Relaxed crystal structures

Sc4O3N (Pm-3m), relaxed in r2SCAN:
{"group": "Pm-3m", "cell": {"a": 4.453}, "sites": [["Sc", "1b", 0.5, 0.5, 0.5], ["Sc", "3d", 0.5, 0, 0], ["N", "1a", 0, 0, 0], ["O", "3c", 0, 0.5, 0.5]]}

Sc8O7N (Fm-3m), relaxed in r2SCAN:
{"group": "Fm-3m", "cell": {"a": 8.906}, "sites": [["Sc", "24e", 0.2431, 0, 0], ["Sc", "8c", 0.25, 0.25, 0.25], ["N", "4a", 0, 0, 0], ["O", "4b", 0.5, 0.5, 0.5], ["O", "24d", 0, 0.25, 0.25]]}

Sc6O5N (P-3m1), relaxed in r2SCAN:
{"group": "P-3m1", "cell": {"a": 3.151, "c": 15.413}, "sites": [["N", "1a", 0, 0, 0], ["Sc", "2d", "1/3", "2/3", 0.0798], ["O", "2d", "1/3", "2/3", 0.8308], ["Sc", "2c", 0, 0, 0.2531], ["O", "2d", "1/3", "2/3", 0.3336], ["Sc", "2d", "1/3", "2/3", 0.584], ["O", "1b", 0, 0, 0.5]]}

Sc4HO3 (Pm-3m), relaxed in r2SCAN:
{"group": "Pm-3m", "cell": {"a": 4.461}, "sites": [["Sc", "1b", 0.5, 0.5, 0.5], ["Sc", "3d", 0.5, 0, 0], ["H", "1a", 0, 0, 0], ["O", "3c", 0, 0.5, 0.5]]}

Sc5O4 (P-3m1), relaxed in r2SCAN:
{"group": "P-3m1", "cell": {"a": 3.169, "c": 12.908}, "sites": [["Sc", "1a", 0, 0, 0], ["O", "2d", "1/3", "2/3", 0.0998], ["Sc", "2d", "1/3", "2/3", 0.8005], ["O", "2c", 0, 0, 0.2902], ["Sc", "2d", "1/3", "2/3", 0.3996]]}

Sc8O7N (R-3m), relaxed in r2SCAN:
{"group": "R-3m", "cell": {"a": 3.148, "c": 61.664}, "sites": [["N", "3a", 0, 0, 0], ["Sc", "6c", 0, 0, 0.3134], ["O", "6c", 0, 0, 0.3757], ["Sc", "6c", 0, 0, 0.0633], ["O", "6c", 0, 0, 0.2499], ["Sc", "6c", 0, 0, 0.4374], ["O", "6c", 0, 0, 0.1252], ["Sc", "6c", 0, 0, 0.1871], ["O", "3b", 0, 0, 0.5]]}

CaSc3O4 (R-3m), relaxed in r2SCAN:
{"group": "R-3m", "cell": {"a": 3.186, "c": 31.487}, "sites": [["Ca", "3a", 0, 0, 0], ["O", "6c", 0, 0, 0.3799], ["Sc", "6c", 0, 0, 0.2467], ["O", "6c", 0, 0, 0.1261], ["Sc", "3b", 0, 0, 0.5]]}

CaSc7O8 (Fm-3m), relaxed in r2SCAN:
{"group": "Fm-3m", "cell": {"a": 8.961}, "sites": [["Ca", "4a", 0, 0, 0], ["Sc", "4b", 0.5, 0.5, 0.5], ["Sc", "24d", 0, 0.25, 0.25], ["O", "24e", 0.2569, 0, 0], ["O", "8c", 0.25, 0.25, 0.25]]}

Sc8O7N (Pmmm), relaxed in r2SCAN:
{"group": "Pmmm", "cell": {"a": 3.147, "b": 4.448, "c": 12.594}, "sites": [["N", "1a", 0, 0, 0], ["Sc", "1e", 0, 0.5, 0], ["Sc", "2s", 0.5, 0, 0.1206], ["O", "2t", 0.5, 0.5, 0.1271], ["O", "2q", 0, 0, 0.2504], ["Sc", "2r", 0, 0.5, 0.2517], ["Sc", "2s", 0.5, 0, 0.3762], ["O", "2t", 0.5, 0.5, 0.3749], ["O", "1c", 0, 0, 0.5], ["Sc", "1g", 0, 0.5, 0.5]]}

Sc6O5N (C2/m), relaxed in r2SCAN:
{"group": "C2/m", "cell": {"a": 5.45, "b": 9.45, "c": 5.461, "beta": 109.42}, "sites": [["Sc", "4i", 0.2546, 0, 0.7417], ["Sc", "8j", 0.2435, 0.3379, 0.7425], ["O", "2a", 0, 0, 0], ["O", "4g", 0, 0.3321, 0], ["O", "4h", 0, 0.1673, 0.5], ["N", "2d", 0, 0.5, 0.5]]}

Sc6O5N (Pmmm), relaxed in r2SCAN:
{"group": "Pmmm", "cell": {"a": 3.146, "b": 4.45, "c": 9.461}, "sites": [["N", "1a", 0, 0, 0], ["Sc", "1e", 0, 0.5, 0], ["Sc", "2s", 0.5, 0, 0.1599], ["O", "2t", 0.5, 0.5, 0.1695], ["O", "2q", 0, 0, 0.3332], ["Sc", "2r", 0, 0.5, 0.337], ["Sc", "1d", 0.5, 0, 0.5], ["O", "1h", 0.5, 0.5, 0.5]]}

Sc6O5N (P4/mmm), relaxed in r2SCAN:
{"group": "P4/mmm", "cell": {"a": 3.147, "c": 13.384}, "sites": [["N", "1a", 0, 0, 0], ["Sc", "1c", 0.5, 0.5, 0], ["Sc", "2g", 0, 0, 0.1608], ["O", "2h", 0.5, 0.5, 0.1712], ["O", "2g", 0, 0, 0.3297], ["Sc", "2h", 0.5, 0.5, 0.3381], ["Sc", "1b", 0, 0, 0.5], ["O", "1d", 0.5, 0.5, 0.5]]}
